Relaxed crystal structures

La2AuZn3 (Fmmm), relaxed in r2SCAN:
{"group": "Fmmm", "cell": {"a": 7.493, "b": 9.205, "c": 16.012}, "sites": [["La", "8f", 0.25, 0.25, 0.25], ["La", "8g", 0.238, 0, 0], ["Au", "8i", 0, 0, 0.1682], ["Zn", "8i", 0, 0, 0.3378], ["Zn", "16m", 0, 0.2437, 0.4181]]}

Ba4Zn3Al (Pmm2), relaxed in r2SCAN:
{"group": "Pmm2", "cell": {"a": 4.673, "b": 5.421, "c": 11.159}, "sites": [["Ba", "1a", 0, 0, 0], ["Ba", "1b", 0, 0.5, 0.4967], ["Ba", "1c", 0.5, 0, 0.3063], ["Ba", "1d", 0.5, 0.5, 0.7955], ["Zn", "1a", 0, 0, 0.6857], ["Zn", "1b", 0, 0.5, 0.1924], ["Zn", "1c", 0.5, 0, 0.6107], ["Al", "1d", 0.5, 0.5, 0.1124]]}

AgZn2Al (R-3m), relaxed in r2SCAN:
{"group": "R-3m", "cell": {"a": 2.874, "c": 25.988}, "sites": [["Ag", "3a", 0, 0, 0], ["Zn", "6c", 0, 0, 0.2491], ["Al", "3b", 0, 0, 0.5]]}

Y2Zn7Al (P-4m2), relaxed in r2SCAN:
{"group": "P-4m2", "cell": {"a": 4.09, "c": 10.644}, "sites": [["Y", "2g", 0, 0.5, 0.2485], ["Zn", "1a", 0, 0, 0], ["Zn", "1b", 0.5, 0.5, 0], ["Zn", "1c", 0.5, 0.5, 0.5], ["Zn", "2g", 0, 0.5, 0.6396], ["Zn", "2g", 0, 0.5, 0.865], ["Al", "1d", 0, 0, 0.5]]}

PrZnGe (P63/mmc), relaxed in r2SCAN:
{"group": "P6_3/mmc", "cell": {"a": 4.263, "c": 16.953}, "sites": [["Pr", "2a", 0, 0, 0], ["Pr", "2b", 0, 0, 0.25], ["Zn", "4f", "1/3", "2/3", 0.139], ["Ge", "4f", "1/3", "2/3", 0.6175]]}

La2Zn7Al (P-4m2), relaxed in r2SCAN:
{"group": "P-4m2", "cell": {"a": 4.311, "c": 10.503}, "sites": [["La", "2g", 0, 0.5, 0.2463], ["Zn", "1a", 0, 0, 0], ["Zn", "1b", 0.5, 0.5, 0], ["Zn", "1c", 0.5, 0.5, 0.5], ["Zn", "2g", 0, 0.5, 0.6343], ["Zn", "2g", 0, 0.5, 0.8717], ["Al", "1d", 0, 0, 0.5]]}

Ca4Zn3Al (Pmm2), relaxed in r2SCAN:
{"group": "Pmm2", "cell": {"a": 4.507, "b": 4.1, "c": 11.434}, "sites": [["Ca", "1a", 0, 0, 0], ["Ca", "1b", 0, 0.5, 0.5031], ["Ca", "1c", 0.5, 0, 0.2976], ["Ca", "1d", 0.5, 0.5, 0.7919], ["Zn", "1a", 0, 0, 0.707], ["Zn", "1b", 0, 0.5, 0.207], ["Zn", "1c", 0.5, 0, 0.5877], ["Al", "1d", 0.5, 0.5, 0.087]]}

Y2Zn7Al (P4mm), relaxed in r2SCAN:
{"group": "P4mm", "cell": {"a": 4.149, "c": 10.386}, "sites": [["Y", "1a", 0, 0, 0], ["Y", "1b", 0.5, 0.5, 0.5026], ["Zn", "2c", 0.5, 0, 0.2473], ["Zn", "2c", 0.5, 0, 0.751], ["Al", "1a", 0, 0, 0.3862], ["Zn", "1a", 0, 0, 0.6191], ["Zn", "1b", 0.5, 0.5, 0.8836], ["Zn", "1b", 0.5, 0.5, 0.113]]}

AgZn2Al (Pmm2), relaxed in r2SCAN:
{"group": "Pmm2", "cell": {"a": 2.838, "b": 4.484, "c": 4.819}, "sites": [["Ag", "1a", 0, 0, 0], ["Zn", "1c", 0.5, 0, 0.4941], ["Zn", "1b", 0, 0.5, 0.3418], ["Al", "1d", 0.5, 0.5, 0.8286]]}
